Relaxed structures from a DFT study of the reaction GaH(g) → GaH* (adsorption of a growth species) on clean GaN(10-10)

They can include metastable forms and reference structures, such as a clean host or a free molecule. Learned potentials proposed many of the starting structures, and made any amorphous part.

A slab (Ga48H16N48), relaxed in r2SCAN+rVV10 with the first 48 atoms held:
112
Lattice="12.7076 0 0 0 10.3482 0 0 0 22.5" pbc="T T F"
H 0 4.658 6
H 3.177 4.658 6
H 6.354 4.658 6
H 9.531 4.658 6
H 0 9.832 6
H 3.177 9.832 6
H 6.354 9.832 6
H 9.531 9.832 6
H 0 2.281 6.529
H 3.177 2.281 6.529
H 6.354 2.281 6.529
H 9.531 2.281 6.529
H 0 7.455 6.529
H 3.177 7.455 6.529
H 6.354 7.455 6.529
H 9.531 7.455 6.529
Ga 0 0 7.483
Ga 3.177 0 7.483
Ga 6.354 0 7.483
Ga 9.531 0 7.483
N 0 1.949 7.483
N 3.177 1.949 7.483
N 6.354 1.949 7.483
N 9.531 1.949 7.483
Ga 0 5.174 7.483
Ga 3.177 5.174 7.483
Ga 6.354 5.174 7.483
Ga 9.531 5.174 7.483
N 0 7.123 7.483
N 3.177 7.123 7.483
N 6.354 7.123 7.483
N 9.531 7.123 7.483
Ga 1.589 2.587 8.4
Ga 4.765 2.587 8.4
Ga 7.942 2.587 8.4
Ga 11.119 2.587 8.4
N 1.589 4.536 8.4
N 4.765 4.536 8.4
N 7.942 4.536 8.4
N 11.119 4.536 8.4
Ga 1.589 7.761 8.4
Ga 4.765 7.761 8.4
Ga 7.942 7.761 8.4
Ga 11.119 7.761 8.4
N 1.589 9.71 8.4
N 4.765 9.71 8.4
N 7.942 9.71 8.4
N 11.119 9.71 8.4
N 1.588 1.923 10.221
N 4.765 1.923 10.221
N 7.942 1.923 10.221
N 11.119 1.923 10.221
Ga 1.589 5.132 10.246
Ga 4.766 5.132 10.246
Ga 7.942 5.132 10.246
Ga 11.119 5.132 10.246
N 1.588 7.097 10.221
N 4.765 7.097 10.221
N 7.942 7.097 10.221
N 11.119 7.097 10.221
Ga 1.589 10.306 10.246
Ga 4.765 10.306 10.246
Ga 7.942 10.306 10.246
Ga 11.119 10.306 10.246
Ga 0 2.586 11.108
Ga 3.177 2.586 11.107
Ga 6.354 2.586 11.107
Ga 9.531 2.586 11.107
Ga 0 7.76 11.108
Ga 3.177 7.76 11.107
Ga 6.354 7.76 11.107
Ga 9.531 7.76 11.107
N 0 4.521 11.163
N 3.177 4.521 11.163
N 6.354 4.521 11.163
N 9.531 4.521 11.163
N 0 9.695 11.163
N 3.177 9.695 11.163
N 6.354 9.695 11.163
N 9.531 9.695 11.163
N 0 1.902 12.997
N 3.177 1.902 12.998
N 6.354 1.902 12.997
N 9.531 1.902 12.997
N 0 7.077 12.997
N 3.177 7.077 12.997
N 6.354 7.077 12.997
N 9.531 7.077 12.997
Ga 0 5.13 13.087
Ga 3.177 5.13 13.088
Ga 6.353 5.13 13.088
Ga 9.531 5.13 13.088
Ga 0 10.304 13.087
Ga 3.177 10.304 13.088
Ga 6.354 10.304 13.088
Ga 9.531 10.304 13.087
Ga 1.588 2.723 13.637
Ga 4.765 2.723 13.636
Ga 7.942 2.723 13.636
Ga 11.119 2.723 13.637
Ga 1.588 7.897 13.637
Ga 4.765 7.897 13.636
Ga 7.942 7.897 13.637
Ga 11.119 7.897 13.637
N 1.588 4.513 13.892
N 4.765 4.514 13.891
N 7.942 4.514 13.89
N 11.119 4.513 13.891
N 1.588 9.687 13.891
N 4.765 9.688 13.891
N 7.942 9.688 13.891
N 11.119 9.687 13.891

A slab (Ga49H17N48), relaxed in r2SCAN+rVV10 with the first 48 atoms held:
114
Lattice="12.7076 0 0 0 10.3482 0 0 0 22.5" pbc="T T F"
H 0 4.658 6
H 3.177 4.658 6
H 6.354 4.658 6
H 9.531 4.658 6
H 0 9.832 6
H 3.177 9.832 6
H 6.354 9.832 6
H 9.531 9.832 6
H 0 2.281 6.529
H 3.177 2.281 6.529
H 6.354 2.281 6.529
H 9.531 2.281 6.529
H 0 7.455 6.529
H 3.177 7.455 6.529
H 6.354 7.455 6.529
H 9.531 7.455 6.529
Ga 0 0 7.483
Ga 3.177 0 7.483
Ga 6.354 0 7.483
Ga 9.531 0 7.483
N 0 1.949 7.483
N 3.177 1.949 7.483
N 6.354 1.949 7.483
N 9.531 1.949 7.483
Ga 0 5.174 7.483
Ga 3.177 5.174 7.483
Ga 6.354 5.174 7.483
Ga 9.531 5.174 7.483
N 0 7.123 7.483
N 3.177 7.123 7.483
N 6.354 7.123 7.483
N 9.531 7.123 7.483
Ga 1.589 2.587 8.4
Ga 4.765 2.587 8.4
Ga 7.942 2.587 8.4
Ga 11.119 2.587 8.4
N 1.589 4.536 8.4
N 4.765 4.536 8.4
N 7.942 4.536 8.4
N 11.119 4.536 8.4
Ga 1.589 7.761 8.4
Ga 4.765 7.761 8.4
Ga 7.942 7.761 8.4
Ga 11.119 7.761 8.4
N 1.589 9.71 8.4
N 4.765 9.71 8.4
N 7.942 9.71 8.4
N 11.119 9.71 8.4
N 1.599 1.928 10.221
N 4.765 1.925 10.214
N 7.932 1.928 10.221
N 11.119 1.923 10.221
Ga 1.591 5.127 10.248
Ga 4.765 5.127 10.245
Ga 7.939 5.127 10.248
Ga 11.119 5.13 10.246
N 1.588 7.097 10.222
N 4.765 7.095 10.217
N 7.943 7.097 10.222
N 11.119 7.099 10.223
Ga 1.586 10.318 10.24
Ga 4.765 10.321 10.229
Ga 7.945 10.318 10.24
Ga 11.119 10.309 10.25
Ga 0.005 2.583 11.106
Ga 3.201 2.599 11.139
Ga 6.33 2.599 11.139
Ga 9.525 2.583 11.106
Ga 3.179 7.739 11.104
Ga 6.352 7.739 11.104
Ga 0.001 7.762 11.107
Ga 9.53 7.762 11.107
N 0 4.52 11.161
N 3.18 4.534 11.164
N 6.351 4.534 11.164
N 9.531 4.52 11.161
N 0.005 9.698 11.172
N 3.189 9.679 11.154
N 6.342 9.679 11.154
N 9.525 9.698 11.172
N 3.18 1.917 12.974
N 6.351 1.918 12.974
N 9.535 1.904 13
N 12.703 1.904 13
N 0.004 7.08 12.998
N 3.19 7.077 13.011
N 6.341 7.077 13.011
N 9.527 7.08 12.998
Ga 3.132 10.346 13
Ga 6.399 10.346 13
Ga 0.006 5.128 13.084
Ga 3.215 5.086 13.106
Ga 6.316 5.086 13.106
Ga 9.524 5.128 13.084
Ga 0 10.31 13.099
Ga 9.531 10.31 13.099
Ga 1.6 2.723 13.619
Ga 7.931 2.723 13.619
Ga 11.119 2.732 13.634
Ga 1.592 7.893 13.635
Ga 7.939 7.893 13.636
Ga 11.119 7.893 13.636
Ga 4.765 7.875 13.657
N 1.592 4.514 13.885
N 4.765 4.456 13.922
N 7.939 4.514 13.885
N 11.119 4.524 13.887
N 1.608 9.69 13.901
N 4.765 9.719 13.933
N 7.922 9.69 13.901
N 11.119 9.683 13.901
Ga 4.765 2.589 14.046
Ga 4.766 0.572 15.514
H 4.767 10.086 16.831

A slab (Ga49H17N48), relaxed in r2SCAN+rVV10 with the first 48 atoms held:
114
Lattice="12.7076 0 0 0 10.3482 0 0 0 22.5" pbc="T T F"
H 0 4.658 6
H 3.177 4.658 6
H 6.354 4.658 6
H 9.531 4.658 6
H 0 9.832 6
H 3.177 9.832 6
H 6.354 9.832 6
H 9.531 9.832 6
H 0 2.281 6.529
H 3.177 2.281 6.529
H 6.354 2.281 6.529
H 9.531 2.281 6.529
H 0 7.455 6.529
H 3.177 7.455 6.529
H 6.354 7.455 6.529
H 9.531 7.455 6.529
Ga 0 0 7.483
Ga 3.177 0 7.483
Ga 6.354 0 7.483
Ga 9.531 0 7.483
N 0 1.949 7.483
N 3.177 1.949 7.483
N 6.354 1.949 7.483
N 9.531 1.949 7.483
Ga 0 5.174 7.483
Ga 3.177 5.174 7.483
Ga 6.354 5.174 7.483
Ga 9.531 5.174 7.483
N 0 7.123 7.483
N 3.177 7.123 7.483
N 6.354 7.123 7.483
N 9.531 7.123 7.483
Ga 1.589 2.587 8.4
Ga 4.765 2.587 8.4
Ga 7.942 2.587 8.4
Ga 11.119 2.587 8.4
N 1.589 4.536 8.4
N 4.765 4.536 8.4
N 7.942 4.536 8.4
N 11.119 4.536 8.4
Ga 1.589 7.761 8.4
Ga 4.765 7.761 8.4
Ga 7.942 7.761 8.4
Ga 11.119 7.761 8.4
N 1.589 9.71 8.4
N 4.765 9.71 8.4
N 7.942 9.71 8.4
N 11.119 9.71 8.4
N 1.588 1.925 10.223
N 4.773 1.929 10.224
N 7.942 1.923 10.214
N 11.112 1.93 10.224
Ga 4.764 5.129 10.244
Ga 7.942 5.136 10.236
Ga 11.121 5.13 10.244
N 1.588 7.096 10.222
N 4.764 7.094 10.22
N 7.942 7.098 10.22
N 11.12 7.094 10.22
Ga 1.589 10.307 10.246
Ga 4.764 10.314 10.243
Ga 7.942 10.31 10.243
Ga 11.12 10.314 10.243
Ga 1.588 5.13 10.251
Ga 3.182 2.585 11.107
Ga 6.375 2.576 11.133
Ga 9.509 2.576 11.133
Ga 12.703 2.585 11.107
Ga 0 7.76 11.108
Ga 3.177 7.759 11.108
Ga 6.351 7.768 11.099
Ga 9.533 7.768 11.099
N 3.18 4.522 11.173
N 6.36 4.519 11.157
N 9.524 4.518 11.157
N 12.705 4.522 11.173
N -0.001 9.696 11.163
N 3.178 9.696 11.163
N 6.352 9.698 11.155
N 9.533 9.698 11.156
N 3.178 1.906 13
N 6.367 1.905 12.99
N 9.517 1.905 12.991
N 12.706 1.907 13
Ga 6.345 5.136 13.032
Ga 9.54 5.136 13.033
N -0.001 7.073 13.001
N 3.178 7.073 13.001
N 6.348 7.083 12.987
N 9.537 7.083 12.987
Ga 3.183 5.126 13.102
Ga 12.702 5.126 13.101
Ga 0.001 10.307 13.087
Ga 3.176 10.307 13.087
Ga 6.347 10.31 13.077
Ga 9.538 10.31 13.077
Ga 1.588 2.723 13.638
Ga 4.782 2.71 13.63
Ga 11.103 2.71 13.63
Ga 1.588 7.896 13.636
Ga 4.764 7.904 13.633
Ga 7.942 7.901 13.618
Ga 11.121 7.903 13.633
Ga 7.942 2.518 13.94
N 1.589 4.514 13.902
N 4.787 4.508 13.903
N 7.942 4.54 13.858
N 11.097 4.508 13.902
N 1.588 9.687 13.889
N 4.764 9.692 13.892
N 7.942 9.69 13.87
N 11.121 9.691 13.892
Ga 7.937 4.018 15.747
H 7.934 5.123 16.837
